Relaxed surfaces of GaGeCo (Pnma)

Miller indices refer to the conventional cell with roughly a = 5.9 Å, b = 3.8 Å, c = 7.6 Å. A slab's termination, or an adsorbate's site, needn't be the most stable one. Unless it was free, the lattice is the bulk crystal's, which may come from another functional.

A (112) slab (20 Co, 20 Ga and 20 Ge atoms), relaxed in r2SCAN:
60
Lattice="6.8181 0 0 -3.1612 9.9564 0 0 0 25.2029" pbc="T T F"
Ga 4.244 2.451 6.9
Ge 0.506 5.714 7.121
Co -0.519 3.588 7.303
Ga 4.597 5.18 7.625
Ga 3.047 7.953 7.614
Ge -1.446 8.979 7.583
Co 2.278 1.344 7.7
Ge 1.091 9.9 7.676
Ga -0.17 1.236 7.873
Ge 1.804 3.611 7.892
Co 0.614 7.673 8.323
Co 2.579 5.777 8.542
Ge -0.911 3.718 9.546
Co 4.668 1.608 9.565
Co -2.657 9.718 9.816
Ga 2.173 1.539 9.991
Ga 0.663 5.873 9.989
Ge -0.959 8.056 10.053
Ge 3.237 7.326 10.208
Ga 1.495 9.214 10.239
Ga 3.254 4.157 10.293
Co -1.76 5.783 10.564
Ge -0.272 1.69 11.032
Co 1.007 3.714 11.126
Ge 3.982 1.92 11.826
Co -0.34 9.704 11.833
Ga -2.821 9.372 12.167
Co 2.104 7.817 12.379
Ga -0.969 4.369 12.489
Ge 1.504 5.481 12.594
Ge 3.982 6.308 12.609
Ga -0.363 7.42 12.714
Co 3.381 3.972 12.824
Ga 1.488 2.417 13.036
Co 5.825 2.085 13.37
Ge 1.503 9.869 13.377
Co -2.34 8.075 14.077
Ge 2.1 0.142 14.171
Co 0.427 6.006 14.639
Ga 2.231 7.632 14.91
Ga 3.99 2.575 14.964
Ge 2.248 4.463 14.995
Ga 6.473 0.293 15.212
Ge -0.374 3.733 15.15
Ga 4.822 5.916 15.214
Co 1.324 2.071 15.387
Co 3.978 0.225 15.637
Ge -0.422 8.071 15.657
Co 2.907 6.012 16.661
Co 4.872 4.116 16.88
Ga 1.998 0.597 17.33
Ge 3.681 8.178 17.311
Co 6.369 0.489 17.503
Ge 4.394 1.889 17.527
Ge 0.113 2.81 17.62
Ga 2.438 3.836 17.589
Ga 0.888 6.609 17.578
Co -0.813 8.201 17.9
Ge -1.839 6.075 18.082
Ga 1.241 9.338 18.302
